Relaxed structures from a DFT study of F on O's site in HfZrO4 (P21)

They can include metastable forms and reference structures, such as a clean host or a free molecule. Learned potentials proposed many of the starting structures, and made any amorphous part.

A periodic cell (FHf16O63Zr16, charge +1), relaxed in r2SCAN:
96
Lattice="-0.0046 0 10.5321 10.0993 0 5.2652 -0.0023 10.1551 5.266" pbc="T T T"
F 2.172 0.673 1.946
Zr 1.119 2.648 2.499
O 2.88 3.226 3.339
O 0.204 1.286 3.842
O 5.284 1.276 3.904
O 0.174 6.359 3.864
O 0.191 3.831 4.056
O 2.863 0.731 4.526
O 7.93 0.717 4.579
O 2.839 5.827 4.56
Hf 3.872 2.541 5.106
Hf 1.182 0.004 5.433
Hf 1.17 5.097 5.441
Hf 6.247 0.013 5.469
O 2.196 3.288 5.96
O 7.243 3.272 5.955
O 2.204 8.397 5.971
O 4.851 1.275 6.48
O 9.992 1.286 6.458
O 4.851 6.347 6.455
O 4.862 3.812 6.665
O 2.165 0.714 7.177
O 7.228 0.729 7.19
O 2.158 5.801 7.183
O 7.196 5.779 7.174
Zr 1.178 2.552 7.723
Zr 6.229 2.56 7.737
Zr 1.187 7.631 7.733
Zr 6.248 7.602 7.718
Zr 3.864 0.009 8.073
Zr 8.926 0.011 8.064
Zr 3.866 5.089 8.06
Zr 8.897 5.113 8.066
Zr 3.998 10.124 8.139
O 2.881 3.252 8.618
O 7.944 3.255 8.608
O 2.902 8.342 8.61
O 7.942 8.313 8.599
O 0.169 1.261 9.095
O 5.224 1.279 9.148
O 0.181 6.351 9.125
O 5.225 6.359 9.128
O 0.185 3.804 9.333
O 5.239 3.819 9.327
O 0.202 8.899 9.325
O 5.26 8.899 9.336
O 7.902 0.744 9.836
O 2.843 5.822 9.833
O 7.886 5.826 9.833
O 2.828 0.744 9.871
Hf 8.912 2.545 10.364
Hf 3.864 2.552 10.367
Hf 3.871 7.612 10.371
Hf 8.908 7.612 10.366
Hf 6.213 0.01 10.698
Hf 1.163 5.079 10.685
Hf 6.207 5.085 10.699
O 7.238 3.278 11.23
O 2.2 8.355 11.228
O 7.244 8.358 11.236
O 2.176 3.252 11.253
O 9.901 1.274 11.711
O 4.841 6.351 11.735
O 9.898 6.362 11.734
O 4.805 1.264 11.772
O 4.854 3.816 11.926
O 9.91 3.818 11.927
O 4.867 8.893 11.943
O 9.924 8.907 11.922
O 7.181 0.715 12.456
O 2.136 5.765 12.451
O 7.196 5.781 12.452
Zr 6.223 2.566 12.995
Zr 1.179 7.613 12.986
Zr 6.228 7.622 13.009
Zr 8.893 0.004 13.299
Zr 3.852 5.084 13.329
Zr 8.907 5.088 13.33
O 7.933 3.242 13.88
O 2.873 8.334 13.881
O 7.943 8.334 13.868
O 5.218 6.35 14.391
O 5.221 3.81 14.593
O 0.174 8.882 14.576
O 5.234 8.891 14.607
O 7.888 5.828 15.092
Hf 8.919 2.53 15.626
Hf 3.865 7.62 15.631
Hf 8.924 7.626 15.62
Hf 1.116 10.12 15.87
Hf 6.212 5.076 15.951
O 7.253 8.373 16.492
O 9.897 6.357 16.986
O 9.883 3.839 17.197
O 4.878 8.879 17.208
O 9.921 8.893 17.189

A periodic cell (FHf16O63Zr16, charge -1), relaxed in r2SCAN:
96
Lattice="-0.0046 0 10.5321 10.0993 0 5.2652 -0.0023 10.1551 5.266" pbc="T T T"
Zr 1.122 2.722 2.484
O 2.865 3.296 3.367
O 0.249 1.335 3.857
O 5.227 1.256 3.875
O 0.179 6.383 3.87
O 0.183 3.871 4.066
O 2.847 0.726 4.535
O 7.917 0.732 4.569
O 2.855 5.828 4.557
Hf 3.878 2.529 5.084
Hf 1.168 0.011 5.422
Hf 6.23 0.005 5.444
Hf 1.195 5.112 5.475
O 2.212 8.348 5.908
O 2.199 3.276 5.964
O 7.251 3.272 5.956
O 4.85 1.267 6.467
O 10.012 1.32 6.491
O 4.86 6.342 6.46
O 4.877 3.8 6.681
O 2.151 0.704 7.176
O 7.249 0.721 7.16
O 2.184 5.795 7.179
O 7.199 5.796 7.179
Zr 1.179 2.549 7.738
Zr 6.248 2.527 7.737
Zr 6.219 7.626 7.726
Zr 1.171 7.764 7.71
Zr 9.026 0.018 8.043
Zr 3.86 0.011 8.066
Zr 3.857 5.086 8.072
Zr 8.896 5.137 8.073
Zr 3.808 10.019 8.095
O 2.892 3.228 8.607
O 7.951 3.262 8.598
O 2.992 8.171 8.611
O 7.95 8.311 8.584
O 0.163 1.288 9.116
O 5.223 1.262 9.112
O 5.26 6.33 9.14
O 0.183 6.381 9.142
O 0.192 3.829 9.332
O 5.253 8.89 9.313
O 5.234 3.789 9.361
O 0.139 8.9 9.368
O 7.919 0.769 9.811
O 7.892 5.789 9.837
O 2.826 0.726 9.853
O 2.876 5.785 9.858
Hf 8.905 7.612 10.345
Hf 3.843 2.531 10.39
Hf 8.921 2.56 10.359
Hf 3.894 7.59 10.378
Hf 6.239 0.016 10.681
Hf 1.157 5.136 10.679
Hf 6.214 5.058 10.712
O 7.252 3.271 11.238
O 2.184 3.377 11.226
O 7.173 8.307 11.185
O 2.193 8.353 11.205
O 4.899 1.266 11.7
O 9.902 1.285 11.716
O 4.851 6.329 11.747
O 9.909 6.361 11.74
O 9.727 8.857 11.803
O 9.921 3.819 11.938
O 4.854 8.893 11.935
O 4.86 3.792 11.961
F 2.421 1.157 12.306
O 7.221 0.702 12.45
O 2.135 5.804 12.465
O 7.21 5.778 12.458
Zr 6.215 2.513 13.01
Zr 1.179 7.649 12.996
Zr 6.247 7.631 12.993
Zr 8.925 0.016 13.319
Zr 3.856 5.095 13.329
Zr 8.934 5.11 13.33
O 7.939 3.243 13.877
O 2.908 8.32 13.851
O 7.937 8.325 13.86
O 5.236 6.344 14.393
O 5.23 3.806 14.604
O 0.205 8.912 14.574
O 5.253 8.892 14.586
O 7.893 5.814 15.099
Hf 8.927 2.538 15.612
Hf 3.894 7.612 15.613
Hf 8.903 7.62 15.626
Hf 6.217 5.064 15.967
Hf 1.152 10.08 16.01
O 7.242 8.367 16.495
O 9.886 6.389 17.015
O 9.872 3.874 17.184
O 4.865 8.872 17.172
O 9.919 8.91 17.198

A periodic cell (FHf16O63Zr16, atomic moments summing to 0.8 μB), relaxed in r2SCAN:
96
Lattice="-0.0046 0 10.5321 10.0993 0 5.2652 -0.0023 10.1551 5.266" pbc="T T T"
F 2.178 0.685 1.947
Zr 1.114 2.646 2.496
O 2.877 3.233 3.335
O 0.208 1.28 3.844
O 5.329 1.261 3.93
O 0.191 6.348 3.871
O 0.187 3.823 4.055
O 2.857 0.747 4.541
O 7.941 0.709 4.586
O 2.839 5.834 4.56
Hf 3.869 2.534 5.1
Hf 1.175 0.012 5.43
Hf 1.165 5.095 5.439
Hf 6.24 0.007 5.468
O 2.199 3.294 5.96
O 7.242 3.268 5.955
O 2.206 8.397 5.968
O 4.844 1.274 6.491
O 9.999 1.293 6.456
O 4.849 6.347 6.454
O 4.867 3.812 6.665
O 2.161 0.717 7.184
O 7.229 0.722 7.19
O 2.157 5.795 7.181
O 7.196 5.782 7.171
Zr 1.174 2.548 7.721
Zr 6.23 2.552 7.735
Zr 1.193 7.626 7.732
Zr 6.241 7.61 7.715
Zr 3.862 0.006 8.071
Zr 8.928 0 8.072
Zr 3.866 5.079 8.061
Zr 8.895 5.114 8.07
Zr 4.004 10.126 8.153
O 2.879 3.255 8.622
O 7.941 3.265 8.609
O 2.906 8.347 8.618
O 7.949 8.308 8.595
O 0.18 1.251 9.1
O 5.217 1.273 9.148
O 0.176 6.341 9.125
O 5.225 6.347 9.126
O 0.19 3.796 9.332
O 5.246 3.81 9.323
O 0.22 8.886 9.319
O 5.279 8.871 9.335
O 7.894 0.758 9.832
O 2.838 5.823 9.831
O 7.885 5.831 9.833
O 2.827 0.751 9.871
Hf 8.902 2.545 10.364
Hf 3.861 2.555 10.367
Hf 3.864 7.612 10.367
Hf 8.909 7.612 10.365
Hf 6.209 0.015 10.698
Hf 1.155 5.084 10.683
Hf 6.201 5.089 10.699
O 7.235 3.291 11.228
O 2.201 8.368 11.231
O 7.248 8.354 11.239
O 2.174 3.26 11.252
O 9.892 1.276 11.717
O 4.835 6.353 11.737
O 9.891 6.361 11.737
O 4.815 1.268 11.765
O 4.844 3.821 11.92
O 9.909 3.82 11.921
O 4.867 8.894 11.939
O 9.929 8.911 11.913
O 2.138 5.78 12.444
O 7.184 0.725 12.454
O 7.195 5.779 12.453
Zr 6.207 2.564 12.994
Zr 1.174 7.619 12.982
Zr 6.228 7.617 13.01
Zr 8.886 0.005 13.303
Zr 3.844 5.089 13.332
Zr 8.903 5.079 13.331
O 7.931 3.241 13.88
O 2.874 8.337 13.882
O 7.947 8.338 13.875
O 5.225 6.34 14.397
O 5.214 3.808 14.59
O 0.176 8.877 14.574
O 5.246 8.887 14.6
O 7.884 5.831 15.091
Hf 8.914 2.526 15.621
Hf 3.87 7.623 15.63
Hf 8.923 7.628 15.618
Hf 6.208 5.073 15.949
Hf 1.115 10.121 15.87
O 7.259 8.38 16.492
O 9.896 6.361 16.987
O 9.879 3.843 17.195
O 4.876 8.886 17.193
O 9.918 8.897 17.186

A periodic cell (FHf16O63Zr16, charge +1), relaxed in r2SCAN:
96
Lattice="-0.0046 0 10.5321 10.0993 0 5.2652 -0.0023 10.1551 5.266" pbc="T T T"
O 2.147 0.743 1.923
Zr 1.243 2.613 2.369
Zr 3.861 0.014 2.787
O 2.904 3.249 3.341
F 0.22 1.264 3.819
O 5.22 1.274 3.86
O 0.171 6.317 3.869
O 0.199 3.75 4.059
O 2.826 0.748 4.565
O 7.893 0.742 4.565
O 2.838 5.829 4.567
Hf 3.873 2.547 5.103
Hf 6.206 0.006 5.417
Hf 1.166 5.064 5.43
O 2.201 3.284 5.969
O 7.253 3.279 5.967
O 2.213 8.381 5.979
O 4.845 1.281 6.465
O 9.892 1.277 6.483
O 4.857 6.359 6.465
O 4.863 3.822 6.659
O 2.171 0.688 7.22
O 7.169 0.695 7.187
O 2.15 5.787 7.183
O 7.205 5.781 7.19
Zr 1.181 2.544 7.722
Zr 6.221 2.567 7.723
Zr 1.186 7.631 7.731
Zr 6.234 7.628 7.729
Zr 3.888 0.008 8.084
Zr 3.857 5.087 8.056
Zr 8.906 5.065 8.059
O 2.898 3.236 8.603
O 7.946 3.223 8.612
O 2.884 8.34 8.621
O 7.941 8.327 8.615
O 0.175 1.269 9.118
O 5.256 1.28 9.14
O 0.182 6.376 9.135
O 5.229 6.359 9.129
O 0.2 3.821 9.317
O 5.252 3.82 9.322
O 0.185 8.943 9.339
O 5.245 8.894 9.32
O 2.859 0.742 9.847
O 7.959 0.736 9.813
O 2.848 5.828 9.825
O 7.893 5.805 9.832
Hf 3.89 7.617 10.35
Hf 3.9 2.541 10.35
Hf 8.868 2.574 10.408
Hf 8.918 7.604 10.366
Hf 1.168 0.006 10.698
Hf 6.246 0.014 10.702
Hf 1.155 5.113 10.676
Hf 6.203 5.099 10.697
Hf 1.244 10.076 10.774
O 2.205 3.297 11.208
O 7.23 3.3 11.236
O 7.255 8.373 11.239
O 2.208 8.317 11.26
O 4.864 1.278 11.733
O 9.95 1.266 11.66
O 9.901 6.347 11.735
O 4.84 6.36 11.736
O 4.858 3.819 11.931
O 9.895 3.809 11.932
O 4.86 8.894 11.924
O 9.918 8.88 11.93
O 7.235 0.741 12.435
O 7.196 5.791 12.449
O 2.137 5.75 12.46
Zr 6.214 2.558 13.015
Zr 1.183 7.591 13.044
Zr 6.206 7.619 12.993
Zr 3.864 5.096 13.337
Zr 8.908 5.1 13.333
Zr 8.828 10.094 13.269
O 7.932 3.258 13.875
O 2.9 8.32 13.882
O 7.937 8.305 13.863
O 5.228 6.355 14.401
O 5.241 3.817 14.6
O 0.193 8.873 14.617
O 5.257 8.896 14.6
O 7.902 5.832 15.103
Hf 8.92 2.544 15.616
Hf 3.876 7.628 15.635
Hf 8.939 7.635 15.643
Hf 6.224 5.087 15.963
O 7.265 8.377 16.5
O 9.896 6.358 17
O 9.913 3.827 17.167
O 4.878 8.904 17.196
O 9.935 8.873 17.236
Zr 8.912 10.153 18.595

A periodic cell (FHf16O63Zr16, charge -1), relaxed in r2SCAN:
96
Lattice="-0.0046 0 10.5321 10.0993 0 5.2652 -0.0023 10.1551 5.266" pbc="T T T"
O 2.186 0.728 1.917
Zr 1.202 2.562 2.367
Zr 3.879 0.009 2.786
O 2.89 3.233 3.335
F 0.294 1.282 3.875
O 5.218 1.278 3.859
O 0.184 6.325 3.893
O 0.172 3.761 4.075
O 2.845 0.721 4.573
O 2.827 5.794 4.576
Hf 3.853 2.546 5.085
Hf 6.201 0.036 5.476
Hf 1.144 5.053 5.457
O 7.235 3.38 5.939
O 2.184 3.27 5.965
O 2.203 8.375 5.993
O 10.009 1.328 6.372
O 4.831 1.295 6.487
O 4.837 6.375 6.504
O 4.835 3.845 6.645
O 7.32 1.053 6.964
O 2.16 0.67 7.194
O 2.142 5.799 7.187
O 7.196 5.811 7.211
Zr 1.166 2.526 7.73
Zr 6.23 2.626 7.689
Zr 6.234 7.645 7.739
Zr 1.144 7.657 7.754
Zr 3.911 0.007 8.066
Zr 3.843 5.102 8.072
Zr 8.903 5.089 8.081
O 2.88 3.242 8.595
O 7.915 3.306 8.638
O 2.88 8.337 8.618
O 7.951 8.329 8.615
O 0.156 1.248 9.065
O 5.274 1.292 9.112
O 5.226 6.37 9.138
O 0.243 6.33 9.178
O 5.223 3.84 9.334
O 0.139 8.918 9.326
O 5.277 8.895 9.32
O 0.182 3.781 9.354
O 7.936 0.702 9.724
O 2.854 0.764 9.817
O 2.858 5.798 9.841
O 7.878 5.87 9.848
Hf 3.897 2.543 10.343
Hf 3.888 7.619 10.348
Hf 8.864 2.528 10.359
Hf 8.961 7.638 10.366
Hf 6.234 -0.001 10.645
Hf 1.175 0.013 10.689
Hf 1.161 5.075 10.695
Hf 6.215 5.1 10.718
Hf 1.208 10.072 10.728
O 2.221 3.292 11.228
O 7.23 3.265 11.209
O 2.161 8.288 11.222
O 7.386 8.536 11.319
O 9.924 1.249 11.649
O 4.86 1.276 11.71
O 4.842 6.365 11.742
O 9.888 6.352 11.757
O 4.766 8.89 11.842
O 4.865 3.811 11.939
O 9.889 3.802 11.95
O 9.939 8.887 11.898
O 7.229 0.733 12.377
O 7.181 5.745 12.448
O 2.149 5.75 12.471
Zr 6.227 2.545 13.002
Zr 1.192 7.598 13.028
Zr 6.188 7.691 13.035
Zr 8.438 9.78 13.176
Zr 8.902 0.003 13.3
Zr 3.874 5.086 13.339
Zr 8.881 5.117 13.364
O 7.932 3.24 13.847
O 8.062 7.885 13.861
O 2.886 8.3 13.872
O 5.219 6.346 14.437
O 5.232 3.813 14.597
O 0.209 8.88 14.59
O 5.149 8.862 14.661
O 7.857 0.753 15.012
O 7.957 5.711 15.181
Hf 8.87 2.515 15.64
Hf 3.834 7.592 15.661
Hf 8.965 7.574 15.669
Hf 6.203 5.116 15.963
O 7.263 8.361 16.462
O 9.911 6.332 17.038
O 9.904 3.824 17.21
O 4.883 8.904 17.216
O 9.928 8.861 17.225

A periodic cell (FHf16O63Zr16, atomic moments summing to 0.7 μB), relaxed in r2SCAN:
96
Lattice="-0.0046 0 10.5321 10.0993 0 5.2652 -0.0023 10.1551 5.266" pbc="T T T"
O 2.165 0.735 1.914
Zr 1.194 2.566 2.373
Zr 3.861 0.01 2.779
O 2.876 3.247 3.329
F 0.244 1.26 3.848
O 5.21 1.276 3.846
O 0.179 6.317 3.882
O 0.172 3.749 4.064
O 7.867 0.771 4.506
O 2.825 0.732 4.558
O 2.831 5.814 4.572
Hf 3.845 2.553 5.082
Hf 6.189 0.06 5.42
Hf 1.149 5.053 5.442
O 7.238 3.329 5.949
O 2.18 3.271 5.963
O 2.23 8.377 5.988
O 9.923 1.281 6.423
O 4.8 1.301 6.458
O 4.848 6.371 6.488
O 4.838 3.839 6.647
O 7.18 0.909 7.066
O 2.15 0.677 7.2
O 2.144 5.783 7.186
O 7.201 5.802 7.201
Zr 1.163 2.538 7.723
Zr 6.21 2.597 7.702
Zr 1.181 7.628 7.749
Zr 6.238 7.636 7.734
Zr 3.874 0.014 8.065
Zr 3.851 5.096 8.066
Zr 8.901 5.075 8.071
O 2.88 3.24 8.595
O 7.912 3.282 8.626
O 2.894 8.335 8.62
O 7.938 8.34 8.636
O 0.161 1.255 9.088
O 5.246 1.28 9.118
O 5.228 6.363 9.136
O 0.225 6.337 9.164
O 0.191 3.794 9.333
O 5.222 3.83 9.331
O 0.163 8.911 9.331
O 5.268 8.893 9.326
O 7.926 0.697 9.739
O 2.847 0.748 9.825
O 2.857 5.816 9.837
O 7.877 5.861 9.838
Hf 3.883 2.539 10.344
Hf 8.854 2.524 10.362
Hf 3.893 7.624 10.355
Hf 8.95 7.625 10.366
Hf 1.165 0.007 10.702
Hf 6.235 0.011 10.681
Hf 1.164 5.084 10.687
Hf 6.209 5.093 10.703
Hf 1.205 10.074 10.73
O 2.2 3.28 11.222
O 7.224 3.272 11.211
O 2.193 8.314 11.241
O 7.403 8.558 11.35
O 9.924 1.249 11.652
O 4.857 1.28 11.718
O 9.896 6.342 11.746
O 4.854 6.374 11.74
O 4.857 3.819 11.934
O 9.884 3.797 11.935
O 4.851 8.916 11.886
O 9.97 8.856 11.906
O 7.235 0.747 12.399
O 7.195 5.769 12.436
O 2.152 5.756 12.462
Zr 6.222 2.558 13.002
Zr 1.195 7.593 13.034
Zr 6.201 7.644 13.013
Zr 8.57 9.835 13.167
Zr 8.907 0.002 13.312
Zr 3.865 5.087 13.341
Zr 8.896 5.109 13.349
O 7.93 3.254 13.85
O 8.026 7.999 13.892
O 2.907 8.31 13.868
O 5.227 6.347 14.421
O 5.23 3.813 14.594
O 0.207 8.873 14.601
O 5.227 8.887 14.619
O 7.944 5.737 15.156
Hf 8.897 2.535 15.625
Hf 3.869 7.614 15.644
Hf 8.961 7.588 15.673
Hf 6.214 5.094 15.964
O 7.273 8.372 16.498
O 9.916 6.334 17.03
O 9.902 3.816 17.189
O 4.887 8.906 17.206
O 9.936 8.861 17.235

A periodic cell (FHf16O63Zr16, charge +1), relaxed in r2SCAN:
96
Lattice="-0.0046 0 10.5321 10.0993 0 5.2652 -0.0023 10.1551 5.266" pbc="T T T"
O 2.163 0.672 1.89
Zr 1.255 2.471 2.391
Zr 3.881 0.01 2.812
O 2.871 3.255 3.345
O 0.168 1.331 3.852
O 5.231 1.28 3.873
O 0.179 6.288 3.865
F 0.245 3.802 4.103
O 7.897 0.748 4.561
O 2.838 0.763 4.552
O 2.856 5.829 4.564
Hf 3.871 2.551 5.105
Hf 1.178 0.008 5.439
Hf 6.226 0.008 5.436
Hf 1.228 5.145 5.524
O 2.193 3.32 5.962
O 7.281 3.318 5.981
O 2.183 8.331 5.957
O 9.923 1.26 6.425
O 4.867 1.29 6.466
O 4.845 6.36 6.465
O 4.88 3.82 6.665
O 2.167 0.735 7.171
O 7.223 0.729 7.183
O 2.164 5.809 7.205
O 7.189 5.81 7.176
Zr 1.175 2.551 7.732
Zr 6.254 2.56 7.727
Zr 6.211 7.648 7.731
Zr 1.168 7.66 7.753
Zr 8.931 0.024 8.047
Zr 8.852 5.117 8.011
Zr 3.868 0.017 8.056
Zr 3.886 5.088 8.076
O 2.897 3.249 8.595
O 8.003 3.25 8.626
O 2.89 8.337 8.617
O 7.934 8.308 8.608
O 0.179 1.258 9.107
O 5.244 1.281 9.125
O 0.185 6.364 9.139
O 5.238 6.36 9.135
O 0.187 3.811 9.338
O 5.263 3.82 9.319
O 0.191 8.92 9.328
O 5.241 8.901 9.328
O 2.855 0.739 9.823
O 7.89 0.731 9.844
O 2.853 5.816 9.835
O 7.899 5.797 9.827
Hf 3.894 2.54 10.342
Hf 8.844 2.473 10.411
Hf 3.868 7.624 10.369
Hf 8.913 7.598 10.364
Hf 6.196 0.001 10.702
Hf 1.17 5.082 10.703
Hf 6.209 5.095 10.706
O 2.211 3.267 11.201
O 7.21 3.263 11.228
O 2.194 8.366 11.235
O 7.248 8.36 11.226
O 4.841 1.279 11.738
O 9.899 1.262 11.733
O 4.847 6.361 11.736
O 9.903 6.369 11.757
O 4.855 3.82 11.931
O 9.903 3.818 11.901
O 4.869 8.899 11.931
O 9.912 8.9 11.931
O 7.202 0.717 12.448
O 2.154 5.788 12.445
O 7.207 5.785 12.446
Zr 6.214 2.552 13.011
Zr 1.173 7.608 13.004
Zr 6.235 7.633 12.999
Zr 3.86 5.095 13.321
Zr 8.909 5.093 13.339
O 7.933 3.251 13.873
O 2.876 8.335 13.873
O 7.944 8.34 13.871
O 5.228 6.356 14.391
O 5.229 3.816 14.6
O 0.177 8.857 14.593
O 5.238 8.896 14.591
O 7.888 5.834 15.095
Hf 8.923 2.535 15.624
Hf 3.87 7.631 15.62
Hf 8.916 7.636 15.625
Hf 6.201 5.095 15.946
Hf 1.169 10.128 15.923
O 7.236 8.368 16.499
O 9.882 6.347 16.991
O 4.848 8.901 17.193
O 9.914 8.884 17.198
O 9.956 3.805 17.255
Zr 8.898 10.148 18.592

A periodic cell (FHf16O63Zr16, charge -1), relaxed in r2SCAN:
96
Lattice="-0.0046 0 10.5321 10.0993 0 5.2652 -0.0023 10.1551 5.266" pbc="T T T"
O 2.181 0.606 1.898
Zr 1.298 2.449 2.325
O 3.096 3.047 3.22
F 0.952 4.121 3.501
O 5.279 1.256 3.882
O 0.205 1.45 3.876
O 0.152 6.391 3.922
O 2.831 5.785 4.547
O 2.874 0.702 4.575
O 7.921 0.746 4.581
Hf 3.873 2.533 5.08
Hf 1.173 0.049 5.447
Hf 6.236 0.006 5.448
Hf 1.045 5.065 5.424
O 2.137 3.248 5.871
O 2.172 8.305 5.941
O 7.241 3.275 5.965
O 9.95 1.256 6.436
O 4.867 1.28 6.471
O 4.839 6.346 6.46
O 4.838 3.814 6.646
O 2.171 0.727 7.193
O 7.226 0.724 7.187
O 7.182 5.737 7.238
O 2.09 5.766 7.173
Zr 1.19 2.558 7.737
Zr 6.226 2.56 7.718
Zr 1.16 7.641 7.726
Zr 6.27 7.566 7.779
Zr 3.823 5.101 8.035
Zr 3.867 0.006 8.071
Zr 8.93 0.08 8.099
Zr 3.912 10.145 8.084
Zr 8.931 4.965 8.203
O 7.995 3.143 8.598
O 2.92 3.24 8.572
O 2.875 8.314 8.598
O 7.918 8.415 8.615
O 0.196 1.296 9.128
O 5.248 1.27 9.132
O 0.166 6.39 9.142
O 5.138 6.359 9.12
O 0.197 3.841 9.317
O 5.272 3.83 9.298
O 0.195 8.965 9.331
O 5.225 8.881 9.371
O 2.856 0.749 9.835
O 7.905 0.698 9.848
O 2.805 5.819 9.813
O 7.737 6.006 9.787
Hf 3.924 2.551 10.335
Hf 3.832 7.621 10.37
Hf 8.896 7.653 10.358
Hf 8.851 2.609 10.454
Hf 1.133 5.1 10.713
Hf 6.181 5.137 10.698
O 2.225 3.286 11.171
O 7.188 3.338 11.245
O 2.177 8.395 11.235
O 7.233 8.379 11.262
O 4.854 1.278 11.736
O 4.832 6.376 11.736
O 9.913 1.286 11.754
O 9.817 6.364 11.759
O 4.841 3.835 11.897
O 9.907 8.906 11.94
O 9.91 3.79 11.98
O 4.863 8.898 11.964
O 7.213 0.762 12.444
O 2.186 5.835 12.413
O 7.172 5.787 12.47
Zr 6.192 2.58 13.011
Zr 1.149 7.614 12.999
Zr 6.234 7.639 13.022
Zr 8.913 0.055 13.327
Zr 3.84 5.073 13.337
Zr 8.896 5.11 13.34
O 7.933 3.249 13.875
O 2.868 8.337 13.877
O 7.948 8.345 13.887
O 5.213 6.346 14.39
O 5.272 3.825 14.601
O 0.177 8.91 14.578
O 5.227 8.882 14.621
O 7.893 5.835 15.109
Hf 8.932 2.561 15.629
Hf 3.851 7.578 15.617
Hf 8.935 7.648 15.645
Hf 1.176 10.119 15.933
Hf 6.226 5.085 15.991
Hf 6.227 10.133 15.989
O 7.243 8.336 16.517
O 9.91 6.37 17.009
O 9.905 3.771 17.152
O 4.881 8.871 17.238
O 9.9 8.907 17.199
